Relaxed crystal structures

Ag16Hg8Ge7RuO32 (P1), relaxed in r2SCAN:
{"group": "P1", "cell": {"a": 10.442, "b": 9.653, "c": 9.51, "alpha": 89.79, "beta": 90.09, "gamma": 90.71}, "sites": [["Ag", "1a", 0.4994, 0, 0.75], ["Ag", "1a", 0.5145, 0.2643, 0.0897], ["Ag", "1a", 0.9959, 0.7472, -0.0275], ["Ag", "1a", 0.9953, 0.0382, 0.2609], ["Ag", "1a", 0.5, 0.5394, 0.276], ["Ag", "1a", 0.4997, 0.7889, 0.4484], ["Ag", "1a", 0.9875, 0.283, 0.5982], ["Ag", "1a", 0.9967, 0.5341, 0.7622], ["Ag", "1a", 0.4988, 0.4965, 0.7298], ["Ag", "1a", 0.5052, 0.7647, 0.0724], ["Ag", "1a", 0.9972, 0.2802, -0.0815], ["Ag", "1a", 0.9914, 0.5483, 0.2293], ["Ag", "1a", 0.4974, 0.0154, 0.2527], ["Ag", "1a", 0.5065, 0.2695, 0.4154], ["Ag", "1a", 0.9931, 0.7966, 0.5537], ["Ag", "1a", 0.9943, 0.0122, 0.7667], ["Hg", "1a", 0.2067, 0.0217, -0.0057], ["Hg", "1a", 0.8069, 0.7773, 0.2534], ["Hg", "1a", 0.1836, 0.5161, 0.4831], ["Hg", "1a", 0.6863, 0.2707, 0.7549], ["Hg", "1a", 0.3, 0.5387, -0.0117], ["Hg", "1a", 0.8176, 0.2789, 0.2538], ["Hg", "1a", 0.2015, 0.0184, 0.4914], ["Hg", "1a", 0.6872, 0.7746, 0.7519], ["Ru", "1a", 0.2939, 0.2779, 0.744], ["Ge", "1a", 0.7522, 0.0245, 0.0036], ["Ge", "1a", 0.2387, 0.7684, 0.2427], ["Ge", "1a", 0.7494, 0.5251, 0.5024], ["Ge", "1a", 0.2715, 0.7742, 0.7333], ["Ge", "1a", 0.7431, 0.5222, -0.0004], ["Ge", "1a", 0.2334, 0.2732, 0.24], ["Ge", "1a", 0.7474, 0.0301, 0.5036], ["O", "1a", 0.1605, 0.1717, 0.6598], ["O", "1a", 0.1762, 0.3851, 0.8424], ["O", "1a", 0.3835, 0.175, 0.8623], ["O", "1a", 0.336, 0.8841, 0.1438], ["O", "1a", 0.6363, 0.9151, 0.9223], ["O", "1a", 0.6737, 0.1258, 0.1284], ["O", "1a", 0.8708, 0.9226, 0.0867], ["O", "1a", 0.8681, 0.6298, 0.4195], ["O", "1a", 0.1538, 0.663, 0.1219], ["O", "1a", 0.1241, 0.8579, 0.3438], ["O", "1a", 0.3302, 0.6633, 0.3551], ["O", "1a", 0.3643, 0.371, 0.5993], ["O", "1a", 0.6688, 0.4208, 0.3789], ["O", "1a", 0.6339, 0.6304, 0.5865], ["O", "1a", 0.8262, 0.4224, 0.6286], ["O", "1a", 0.8307, 0.1311, 0.8795], ["O", "1a", 0.1606, 0.6625, 0.6452], ["O", "1a", 0.1644, 0.8674, 0.8416], ["O", "1a", 0.3834, 0.6823, 0.8348], ["O", "1a", 0.342, 0.3812, 0.1467], ["O", "1a", 0.6235, 0.418, 0.9176], ["O", "1a", 0.6678, 0.6271, 0.1242], ["O", "1a", 0.8599, 0.4132, 0.078], ["O", "1a", 0.8649, 0.1429, 0.4278], ["O", "1a", 0.1328, 0.1807, 0.1218], ["O", "1a", 0.1205, 0.3645, 0.3413], ["O", "1a", 0.3249, 0.1616, 0.3449], ["O", "1a", 0.3522, 0.885, 0.6171], ["O", "1a", 0.671, 0.923, 0.3793], ["O", "1a", 0.6282, 0.1308, 0.5859], ["O", "1a", 0.8286, 0.9251, 0.6251], ["O", "1a", 0.8254, 0.6285, 0.8783]]}

Ag16Hg8Ge7IrO32 (P1), relaxed in r2SCAN:
{"group": "P1", "cell": {"a": 10.548, "b": 9.75, "c": 9.354, "alpha": 90.61, "beta": 92.48, "gamma": 88.7}, "sites": [["Ag", "1a", 0.4994, 0, 0.75], ["Ag", "1a", 0.5013, 0.2519, -0.0797], ["Ag", "1a", 0.9911, 0.7515, 0.0969], ["Ag", "1a", 0.9947, -0.0136, 0.2964], ["Ag", "1a", 0.5051, 0.5151, 0.2927], ["Ag", "1a", 0.5024, 0.7642, 0.5534], ["Ag", "1a", 0.9914, 0.2384, 0.4672], ["Ag", "1a", 0.9904, 0.5407, 0.7895], ["Ag", "1a", 0.5052, 0.5398, 0.7696], ["Ag", "1a", 0.4972, 0.7861, 0.0117], ["Ag", "1a", 0.9811, 0.2364, 0.126], ["Ag", "1a", 0.9988, 0.4976, 0.2752], ["Ag", "1a", 0.4898, 0.0212, 0.2695], ["Ag", "1a", 0.4961, 0.2644, 0.5976], ["Ag", "1a", 0.9916, 0.7259, 0.4786], ["Ag", "1a", 0.9916, -0.0536, 0.7995], ["Hg", "1a", 0.2799, -0.0075, 0.0376], ["Hg", "1a", 0.7002, 0.7421, 0.2748], ["Hg", "1a", 0.2828, 0.4921, 0.5561], ["Hg", "1a", 0.8127, 0.2416, 0.7812], ["Hg", "1a", 0.3145, 0.4777, 0.0542], ["Hg", "1a", 0.6787, 0.2428, 0.2765], ["Hg", "1a", 0.2708, -0.0139, 0.55], ["Hg", "1a", 0.7896, 0.7469, 0.7831], ["Ir", "1a", 0.1841, 0.2474, 0.7969], ["Ge", "1a", 0.7417, -0.0036, 0.0259], ["Ge", "1a", 0.2514, 0.7363, 0.2906], ["Ge", "1a", 0.7498, 0.4891, 0.5333], ["Ge", "1a", 0.2338, 0.7348, 0.8027], ["Ge", "1a", 0.7402, 0.487, 0.0302], ["Ge", "1a", 0.2544, 0.2389, 0.3015], ["Ge", "1a", 0.7464, -0.0016, 0.5267], ["O", "1a", 0.113, 0.1111, 0.6833], ["O", "1a", 0.0715, 0.334, 0.8997], ["O", "1a", 0.3278, 0.13, 0.8653], ["O", "1a", 0.3574, 0.8334, 0.1937], ["O", "1a", 0.6548, 0.8888, 0.9062], ["O", "1a", 0.6248, 0.1073, 0.0993], ["O", "1a", 0.8254, 0.8931, 0.1525], ["O", "1a", 0.829, 0.587, 0.4101], ["O", "1a", 0.1613, 0.6244, 0.1817], ["O", "1a", 0.1557, 0.845, 0.3953], ["O", "1a", 0.3549, 0.6381, 0.4078], ["O", "1a", 0.3197, 0.3487, 0.7346], ["O", "1a", 0.6332, 0.3809, 0.4519], ["O", "1a", 0.664, 0.6035, 0.6415], ["O", "1a", 0.8657, 0.3893, 0.6302], ["O", "1a", 0.8572, 0.0928, 0.942], ["O", "1a", 0.1409, 0.6414, 0.6781], ["O", "1a", 0.1454, 0.8324, 0.9224], ["O", "1a", 0.3439, 0.6222, 0.8989], ["O", "1a", 0.3645, 0.3227, 0.1956], ["O", "1a", 0.6592, 0.3909, 0.897], ["O", "1a", 0.6246, 0.592, 0.114], ["O", "1a", 0.8209, 0.3811, 0.1565], ["O", "1a", 0.8276, 0.1042, 0.4125], ["O", "1a", 0.1607, 0.1293, 0.1917], ["O", "1a", 0.1597, 0.3524, 0.4003], ["O", "1a", 0.3575, 0.1436, 0.4211], ["O", "1a", 0.3427, 0.8352, 0.7137], ["O", "1a", 0.6335, 0.8992, 0.4264], ["O", "1a", 0.6623, 0.0997, 0.6486], ["O", "1a", 0.8574, 0.884, 0.6113], ["O", "1a", 0.8508, 0.5974, 0.958]]}

Ag16Hg7RhGe8O32 (P1), relaxed in r2SCAN:
{"group": "P1", "cell": {"a": 10.547, "b": 9.616, "c": 9.249, "alpha": 90.46, "beta": 89.64, "gamma": 89.77}, "sites": [["Ag", "1a", 0.4994, 0, 0.75], ["Ag", "1a", 0.509, 0.2731, -0.0915], ["Ag", "1a", 0.9982, 0.7738, 0.0631], ["Ag", "1a", 1.0057, 0.0295, 0.2142], ["Ag", "1a", 0.4833, 0.5252, 0.3674], ["Ag", "1a", 0.504, 0.7615, 0.5582], ["Ag", "1a", 0.9872, 0.2565, 0.4111], ["Ag", "1a", 1.0128, 0.5181, 0.8642], ["Ag", "1a", 0.4963, 0.501, 0.7041], ["Ag", "1a", 0.5034, 0.8068, -0.004], ["Ag", "1a", 1.0056, 0.2738, 0.0522], ["Ag", "1a", 0.9989, 0.5205, 0.2172], ["Ag", "1a", 0.4948, 0.0442, 0.2838], ["Ag", "1a", 0.4961, 0.2352, 0.5607], ["Ag", "1a", 0.9832, 0.7518, 0.4203], ["Ag", "1a", 1.029, 0.0044, 0.8724], ["Rh", "1a", 0.3187, 1.0205, 0.0239], ["Hg", "1a", 0.6771, 0.759, 0.253], ["Hg", "1a", 0.1785, 0.5297, 0.5316], ["Hg", "1a", 0.8282, 0.2709, 0.7449], ["Hg", "1a", 0.3338, 0.512, 0.0241], ["Hg", "1a", 0.6834, 0.2669, 0.2466], ["Hg", "1a", 0.1806, 0.0257, 0.5304], ["Hg", "1a", 0.823, 0.7751, 0.7457], ["Ge", "1a", 0.2318, 0.2714, 0.7701], ["Ge", "1a", 0.7433, 0.0139, 0.0018], ["Ge", "1a", 0.2522, 0.7662, 0.267], ["Ge", "1a", 0.7601, 0.5155, 0.509], ["Ge", "1a", 0.2531, 0.771, 0.777], ["Ge", "1a", 0.7348, 0.5146, 0.0021], ["Ge", "1a", 0.2673, 0.2658, 0.2699], ["Ge", "1a", 0.7566, 0.0177, 0.5043], ["O", "1a", 0.1124, 0.1705, 0.6871], ["O", "1a", 0.1648, 0.3793, 0.9031], ["O", "1a", 0.3387, 0.1587, 0.8615], ["O", "1a", 0.3598, 0.8719, 0.1721], ["O", "1a", 0.6639, 0.9051, 0.88], ["O", "1a", 0.6262, 0.1209, 0.0846], ["O", "1a", 0.8285, 0.912, 0.1246], ["O", "1a", 0.8306, 0.6154, 0.3735], ["O", "1a", 0.1687, 0.6571, 0.148], ["O", "1a", 0.1432, 0.8795, 0.359], ["O", "1a", 0.3302, 0.6675, 0.3966], ["O", "1a", 0.3204, 0.3694, 0.6464], ["O", "1a", 0.6478, 0.4019, 0.4262], ["O", "1a", 0.6728, 0.6226, 0.6274], ["O", "1a", 0.8828, 0.4199, 0.592], ["O", "1a", 0.8555, 0.1207, 0.9102], ["O", "1a", 0.127, 0.6782, 0.6963], ["O", "1a", 0.1917, 0.8805, 0.9158], ["O", "1a", 0.3666, 0.6581, 0.8568], ["O", "1a", 0.3844, 0.3685, 0.185], ["O", "1a", 0.6637, 0.4097, 0.8713], ["O", "1a", 0.6172, 0.6081, 0.0999], ["O", "1a", 0.8269, 0.4092, 0.1163], ["O", "1a", 0.8326, 0.1208, 0.375], ["O", "1a", 0.1892, 0.1564, 0.143], ["O", "1a", 0.1526, 0.3769, 0.3569], ["O", "1a", 0.3392, 0.159, 0.3982], ["O", "1a", 0.332, 0.8768, 0.6515], ["O", "1a", 0.6419, 0.9116, 0.4158], ["O", "1a", 0.672, 0.1211, 0.6291], ["O", "1a", 0.8762, 0.9165, 0.5868], ["O", "1a", 0.8424, 0.6335, 0.9192]]}

Ag16Hg8Ge7ReO32 (P1), relaxed in r2SCAN:
{"group": "P1", "cell": {"a": 10.577, "b": 9.364, "c": 9.919, "alpha": 89.46, "beta": 88.31, "gamma": 87.88}, "sites": [["Ag", "1a", 0.4994, 0, 0.75], ["Ag", "1a", 0.4811, 0.2585, 0.0569], ["Ag", "1a", 0.9621, 0.7288, 0.0251], ["Ag", "1a", 0.9702, -0.0548, 0.2524], ["Ag", "1a", 0.4547, 0.4993, 0.2181], ["Ag", "1a", 0.4836, 0.6016, 0.5018], ["Ag", "1a", 1.0695, 0.052, 0.4902], ["Ag", "1a", 0.987, 0.5677, 0.7828], ["Ag", "1a", 0.4912, 0.4954, 0.8688], ["Ag", "1a", 0.4807, 0.7382, 0.0371], ["Ag", "1a", 0.9909, 0.1631, 0.041], ["Ag", "1a", 0.9827, 0.5226, 0.2474], ["Ag", "1a", 0.4689, -0.0094, 0.197], ["Ag", "1a", 0.5141, 0.2811, 0.4139], ["Ag", "1a", 0.976, 0.7641, 0.5142], ["Ag", "1a", 0.9857, -0.0998, 0.7617], ["Hg", "1a", 0.1615, -0.0937, 0.0431], ["Hg", "1a", 0.6968, 0.7336, 0.2966], ["Hg", "1a", 0.1638, 0.4783, 0.5169], ["Hg", "1a", 0.795, 0.2439, 0.7695], ["Hg", "1a", 0.1601, 0.5415, 0.0406], ["Hg", "1a", 0.8009, 0.2155, 0.2705], ["Hg", "1a", 0.4331, -0.0546, 0.4842], ["Hg", "1a", 0.669, 0.7244, 0.7749], ["Re", "1a", 0.2542, 0.2307, 0.7819], ["Ge", "1a", 0.7265, -0.0145, 0.0208], ["Ge", "1a", 0.2412, 0.768, 0.3329], ["Ge", "1a", 0.7685, 0.4771, 0.5295], ["Ge", "1a", 0.2741, 0.7323, 0.7601], ["Ge", "1a", 0.7437, 0.4759, 0.0297], ["Ge", "1a", 0.2293, 0.2497, 0.2604], ["Ge", "1a", 0.7407, -0.0011, 0.5444], ["O", "1a", 0.2073, 0.1366, 0.645], ["O", "1a", 0.12, 0.3035, 0.865], ["O", "1a", 0.3426, 0.1223, 0.8917], ["O", "1a", 0.3177, 0.8335, 0.1838], ["O", "1a", 0.6184, 0.892, 0.9246], ["O", "1a", 0.6409, 0.104, 0.1307], ["O", "1a", 0.8087, 0.8637, 0.1264], ["O", "1a", 0.844, 0.5989, 0.421], ["O", "1a", 0.0819, 0.7293, 0.3125], ["O", "1a", 0.2407, 0.8983, 0.4604], ["O", "1a", 0.3233, 0.6092, 0.3791], ["O", "1a", 0.3488, 0.3648, 0.7203], ["O", "1a", 0.6959, 0.3548, 0.4284], ["O", "1a", 0.6427, 0.5642, 0.6247], ["O", "1a", 0.8793, 0.403, 0.6425], ["O", "1a", 0.8401, 0.0714, 0.9154], ["O", "1a", 0.165, 0.6283, 0.6691], ["O", "1a", 0.1797, 0.8811, 0.8173], ["O", "1a", 0.3215, 0.6295, 0.9022], ["O", "1a", 0.2898, 0.3647, 0.132], ["O", "1a", 0.6527, 0.3646, 0.9308], ["O", "1a", 0.6421, 0.5743, 0.1439], ["O", "1a", 0.8615, 0.3767, 0.1177], ["O", "1a", 0.8616, 0.0736, 0.4416], ["O", "1a", 0.1398, 0.1175, 0.1887], ["O", "1a", 0.1171, 0.3355, 0.3748], ["O", "1a", 0.3585, 0.1751, 0.3469], ["O", "1a", 0.4166, 0.7825, 0.6837], ["O", "1a", 0.6342, 0.9133, 0.4358], ["O", "1a", 0.6487, 0.1208, 0.6408], ["O", "1a", 0.8154, 0.8682, 0.6484], ["O", "1a", 0.8162, 0.5974, 0.9182]]}

Ag16Hg8Ge7TcO32 (P2), relaxed in r2SCAN:
{"group": "P2", "cell": {"a": 9.654, "b": 10.358, "c": 9.708, "beta": 90.05}, "sites": [["Ag", "2e", 0.0006, 0, 0.1961], ["Ag", "2e", 0.0389, 0.4881, 0.2836], ["Ag", "2e", 0.2176, 0.4825, 0.0213], ["Ag", "2e", 0.2334, 0.0008, 0.9988], ["Ag", "2e", 0.252, 0.009, 0.5094], ["Ag", "2e", 0.2564, 0.4912, 0.499], ["Ag", "2e", 0.4865, 0.0089, 0.8433], ["Ag", "2e", 0.498, 0.4926, 0.6878], ["Hg", "1a", 0, 0.296, 0], ["Hg", "1b", 0, 0.1958, 0.5], ["Hg", "1c", 0.5, 0.3148, 0], ["Hg", "1d", 0.5, 0.1824, 0.5], ["Hg", "2e", 0.232, 0.7972, 0.2372], ["Hg", "2e", 0.2423, 0.6805, 0.7628], ["Ge", "1a", 0, 0.7374, 0], ["Ge", "1b", 0, 0.7589, 0.5], ["Ge", "1c", 0.5, 0.7172, 0], ["Ge", "2e", 0.251, 0.2537, 0.7484], ["Ge", "2e", 0.2577, 0.2386, 0.2506], ["Tc", "1d", 0.5, 0.7735, 0.5], ["O", "2e", 0.096, 0.6445, 0.1185], ["O", "2e", 0.098, 0.8653, 0.3973], ["O", "2e", 0.1034, 0.6502, 0.596], ["O", "2e", 0.1168, 0.8316, 0.9011], ["O", "2e", 0.1417, 0.1376, 0.6677], ["O", "2e", 0.1436, 0.1662, 0.1313], ["O", "2e", 0.1503, 0.3773, 0.8223], ["O", "2e", 0.16, 0.3209, 0.3758], ["O", "2e", 0.3465, 0.172, 0.8759], ["O", "2e", 0.3615, 0.115, 0.3236], ["O", "2e", 0.3621, 0.3577, 0.1682], ["O", "2e", 0.3632, 0.3242, 0.6258], ["O", "2e", 0.39, 0.6689, 0.4], ["O", "2e", 0.3971, 0.6117, 0.9007], ["O", "2e", 0.397, 0.8594, 0.6176], ["O", "2e", 0.4077, 0.8249, 0.1071]]}

Ag16Hg8PtGe7O32 (P1), relaxed in r2SCAN:
{"group": "P1", "cell": {"a": 10.192, "b": 9.685, "c": 9.541, "alpha": 90.57, "beta": 89.39, "gamma": 90.31}, "sites": [["Ag", "1a", 0.4994, 0, 0.75], ["Ag", "1a", 0.4902, 0.2297, -0.0328], ["Ag", "1a", 1, 0.7714, 0.0714], ["Ag", "1a", 1.0087, 0.012, 0.2438], ["Ag", "1a", 0.5001, 0.5139, 0.367], ["Ag", "1a", 0.5076, 0.7245, 0.599], ["Ag", "1a", 1.0045, 0.2356, 0.4482], ["Ag", "1a", 1.0402, 0.4588, 0.8689], ["Ag", "1a", 0.5236, 0.4475, 0.7636], ["Ag", "1a", 0.5211, 0.7577, -0.0817], ["Ag", "1a", 1.0156, 0.2535, 0.0756], ["Ag", "1a", 1.0093, 0.5171, 0.2147], ["Ag", "1a", 0.5046, 0.0058, 0.3474], ["Ag", "1a", 0.5148, 0.2263, 0.5623], ["Ag", "1a", 0.9915, 0.7428, 0.4241], ["Ag", "1a", 1.0556, 0.0395, 0.8139], ["Hg", "1a", 0.3174, -0.0138, 0.0248], ["Hg", "1a", 0.6835, 0.737, 0.2681], ["Hg", "1a", 0.1705, 0.5206, 0.521], ["Hg", "1a", 0.8361, 0.2469, 0.7696], ["Hg", "1a", 0.3302, 0.4987, 0.0482], ["Hg", "1a", 0.695, 0.2367, 0.263], ["Hg", "1a", 0.2079, 0.005, 0.5554], ["Hg", "1a", 0.848, 0.7439, 0.7647], ["Pt", "1a", 0.3054, 0.2779, 0.7469], ["Ge", "1a", 0.7496, -0.0025, 0.0184], ["Ge", "1a", 0.2711, 0.7599, 0.2799], ["Ge", "1a", 0.7686, 0.4895, 0.5267], ["Ge", "1a", 0.23, 0.7372, 0.7845], ["Ge", "1a", 0.7488, 0.4972, 0.0183], ["Ge", "1a", 0.2766, 0.2546, 0.2824], ["Ge", "1a", 0.7697, -0.0122, 0.5293], ["O", "1a", 0.1486, 0.201, 0.6515], ["O", "1a", 0.201, 0.3267, 0.9133], ["O", "1a", 0.3029, 0.0833, 0.8322], ["O", "1a", 0.3857, 0.8636, 0.1877], ["O", "1a", 0.6815, 0.8938, 0.8876], ["O", "1a", 0.6265, 0.0972, 0.1058], ["O", "1a", 0.8291, 0.8978, 0.144], ["O", "1a", 0.8422, 0.5932, 0.3996], ["O", "1a", 0.1822, 0.6547, 0.1626], ["O", "1a", 0.1593, 0.8687, 0.3742], ["O", "1a", 0.3501, 0.6586, 0.4015], ["O", "1a", 0.3617, 0.4255, 0.6306], ["O", "1a", 0.6571, 0.378, 0.4341], ["O", "1a", 0.6776, 0.587, 0.6495], ["O", "1a", 0.8867, 0.3881, 0.6115], ["O", "1a", 0.8663, 0.1116, 0.9407], ["O", "1a", 0.1125, 0.6299, 0.6997], ["O", "1a", 0.1416, 0.841, 0.9007], ["O", "1a", 0.3486, 0.6367, 0.8755], ["O", "1a", 0.3999, 0.3471, 0.1888], ["O", "1a", 0.667, 0.3813, 0.9062], ["O", "1a", 0.6325, 0.6085, 0.0969], ["O", "1a", 0.8349, 0.396, 0.1383], ["O", "1a", 0.8429, 0.0947, 0.4036], ["O", "1a", 0.1852, 0.146, 0.1723], ["O", "1a", 0.161, 0.3736, 0.3566], ["O", "1a", 0.353, 0.1574, 0.4111], ["O", "1a", 0.3229, 0.8307, 0.6608], ["O", "1a", 0.6569, 0.8724, 0.4452], ["O", "1a", 0.6803, 0.0932, 0.647], ["O", "1a", 0.8941, 0.8947, 0.6152], ["O", "1a", 0.8703, 0.5913, 0.9211]]}

Ag16Hg7AuGe8O32 (P1), relaxed in r2SCAN:
{"group": "P1", "cell": {"a": 10.529, "b": 9.354, "c": 9.609, "alpha": 90.13, "beta": 89.37, "gamma": 89}, "sites": [["Ag", "1a", 0.4994, 0, 0.75], ["Ag", "1a", 0.4773, 0.1866, -0.0065], ["Ag", "1a", 1.0148, 0.7075, -0.0009], ["Ag", "1a", 0.9952, 0.079, 0.2172], ["Ag", "1a", 0.5121, 0.6376, 0.2396], ["Ag", "1a", 0.5042, 0.8314, 0.5075], ["Ag", "1a", 1.0013, 0.3237, 0.4611], ["Ag", "1a", 1.0012, 0.4822, 0.722], ["Ag", "1a", 0.5154, 0.6383, 0.7376], ["Ag", "1a", 0.4951, 0.8428, 0.0044], ["Ag", "1a", 0.9984, 0.3362, -0.0189], ["Ag", "1a", 1.0045, 0.5044, 0.2242], ["Ag", "1a", 0.5023, -0.014, 0.2615], ["Ag", "1a", 0.4888, 0.19, 0.4854], ["Ag", "1a", 1.0154, 0.6999, 0.5104], ["Ag", "1a", 0.9891, 0.1281, 0.7629], ["Au", "1a", 0.1659, 1.0511, -0.008], ["Hg", "1a", 0.8143, 0.7931, 0.2391], ["Hg", "1a", 0.3215, 0.53, 0.512], ["Hg", "1a", 0.6753, 0.3053, 0.7514], ["Hg", "1a", 0.3247, 0.5263, 0.0032], ["Hg", "1a", 0.6821, 0.3012, 0.2518], ["Hg", "1a", 0.1766, 0.0284, 0.491], ["Hg", "1a", 0.8256, 0.8032, 0.7363], ["Ge", "1a", 0.2591, 0.2841, 0.746], ["Ge", "1a", 0.7543, 0.044, -0.0081], ["Ge", "1a", 0.2388, 0.7869, 0.2475], ["Ge", "1a", 0.7433, 0.5421, 0.4955], ["Ge", "1a", 0.24, 0.7943, 0.7544], ["Ge", "1a", 0.7391, 0.5478, -0.0076], ["Ge", "1a", 0.266, 0.2912, 0.2497], ["Ge", "1a", 0.7718, 0.0492, 0.4909], ["O", "1a", 0.1489, 0.2008, 0.6328], ["O", "1a", 0.1736, 0.4074, 0.8496], ["O", "1a", 0.3284, 0.1494, 0.8494], ["O", "1a", 0.3291, 0.9061, 0.1495], ["O", "1a", 0.6679, 0.9319, 0.8825], ["O", "1a", 0.6467, 0.1299, 0.1122], ["O", "1a", 0.8683, 0.9413, 0.084], ["O", "1a", 0.856, 0.6306, 0.3864], ["O", "1a", 0.1678, 0.6596, 0.1424], ["O", "1a", 0.117, 0.8748, 0.3467], ["O", "1a", 0.3455, 0.6985, 0.3658], ["O", "1a", 0.3806, 0.3665, 0.6481], ["O", "1a", 0.626, 0.4623, 0.3928], ["O", "1a", 0.6699, 0.6735, 0.5994], ["O", "1a", 0.8298, 0.4195, 0.5961], ["O", "1a", 0.8298, 0.1761, 0.8967], ["O", "1a", 0.1631, 0.6659, 0.6555], ["O", "1a", 0.1271, 0.8871, 0.8594], ["O", "1a", 0.3511, 0.6994, 0.8619], ["O", "1a", 0.3866, 0.3747, 0.1505], ["O", "1a", 0.6206, 0.4609, 0.8962], ["O", "1a", 0.6612, 0.679, 0.0929], ["O", "1a", 0.8266, 0.4321, 0.1003], ["O", "1a", 0.8521, 0.164, 0.3778], ["O", "1a", 0.1554, 0.2153, 0.1329], ["O", "1a", 0.176, 0.4105, 0.3535], ["O", "1a", 0.3342, 0.1569, 0.3514], ["O", "1a", 0.3274, 0.9059, 0.643], ["O", "1a", 0.68, 0.9299, 0.3941], ["O", "1a", 0.6588, 0.1425, 0.6005], ["O", "1a", 0.8855, 0.9625, 0.5973], ["O", "1a", 0.851, 0.6312, 0.8784]]}

Ag16Hg7PdGe8O32 (P1), relaxed in r2SCAN:
{"group": "P1", "cell": {"a": 10.473, "b": 9.31, "c": 9.635, "alpha": 89.94, "beta": 89.63, "gamma": 89.45}, "sites": [["Ag", "1a", 0.4994, 0, 0.75], ["Ag", "1a", 0.475, 0.1832, -0.0169], ["Ag", "1a", 1.0118, 0.6951, -0.0025], ["Ag", "1a", 0.993, 0.1319, 0.2404], ["Ag", "1a", 0.5125, 0.6483, 0.236], ["Ag", "1a", 0.5037, 0.8302, 0.5075], ["Ag", "1a", 1.0004, 0.3341, 0.4776], ["Ag", "1a", 0.9977, 0.489, 0.7337], ["Ag", "1a", 0.5034, 0.5582, 0.7055], ["Ag", "1a", 0.4936, 0.8384, 0.0021], ["Ag", "1a", 1.0017, 0.3029, -0.028], ["Ag", "1a", 1.0001, 0.478, 0.2166], ["Ag", "1a", 0.4987, -0.0127, 0.256], ["Ag", "1a", 0.4893, 0.1853, 0.4892], ["Ag", "1a", 1.0143, 0.6943, 0.5109], ["Ag", "1a", 1.0013, 0.0418, 0.788], ["Pd", "1a", 0.1836, 1.0234, -0.0012], ["Hg", "1a", 0.8286, 0.7984, 0.2353], ["Hg", "1a", 0.3095, 0.5224, 0.4948], ["Hg", "1a", 0.6853, 0.2999, 0.7513], ["Hg", "1a", 0.3296, 0.5242, 0.0016], ["Hg", "1a", 0.6722, 0.3027, 0.2495], ["Hg", "1a", 0.1665, 0.027, 0.4914], ["Hg", "1a", 0.8089, 0.7996, 0.7335], ["Ge", "1a", 0.2494, 0.2765, 0.7444], ["Ge", "1a", 0.759, 0.0446, -0.0072], ["Ge", "1a", 0.2301, 0.7847, 0.2429], ["Ge", "1a", 0.7394, 0.5456, 0.4906], ["Ge", "1a", 0.2521, 0.7795, 0.7478], ["Ge", "1a", 0.7373, 0.5411, -0.0053], ["Ge", "1a", 0.2693, 0.2794, 0.2437], ["Ge", "1a", 0.768, 0.043, 0.4882], ["O", "1a", 0.1333, 0.1939, 0.6368], ["O", "1a", 0.1712, 0.4015, 0.8523], ["O", "1a", 0.3204, 0.142, 0.8457], ["O", "1a", 0.3139, 0.9078, 0.1372], ["O", "1a", 0.6701, 0.9277, 0.8885], ["O", "1a", 0.6461, 0.1342, 0.1031], ["O", "1a", 0.8782, 0.9567, 0.0908], ["O", "1a", 0.8547, 0.6301, 0.3808], ["O", "1a", 0.1635, 0.6516, 0.1399], ["O", "1a", 0.1122, 0.8701, 0.3467], ["O", "1a", 0.3445, 0.7004, 0.3547], ["O", "1a", 0.3698, 0.3586, 0.6411], ["O", "1a", 0.6191, 0.463, 0.3916], ["O", "1a", 0.6611, 0.6715, 0.5973], ["O", "1a", 0.8264, 0.4254, 0.5954], ["O", "1a", 0.8389, 0.1657, 0.8835], ["O", "1a", 0.1681, 0.6538, 0.6505], ["O", "1a", 0.1428, 0.8696, 0.8593], ["O", "1a", 0.3665, 0.6889, 0.8529], ["O", "1a", 0.389, 0.3678, 0.1471], ["O", "1a", 0.6186, 0.4492, 0.9011], ["O", "1a", 0.6658, 0.6749, 0.0964], ["O", "1a", 0.826, 0.4202, 0.0965], ["O", "1a", 0.8385, 0.1722, 0.3823], ["O", "1a", 0.1644, 0.1909, 0.128], ["O", "1a", 0.1744, 0.3998, 0.3413], ["O", "1a", 0.336, 0.1489, 0.3519], ["O", "1a", 0.3304, 0.8982, 0.6353], ["O", "1a", 0.6774, 0.9247, 0.387], ["O", "1a", 0.6587, 0.1305, 0.605], ["O", "1a", 0.8851, 0.9503, 0.5863], ["O", "1a", 0.8462, 0.627, 0.8784]]}
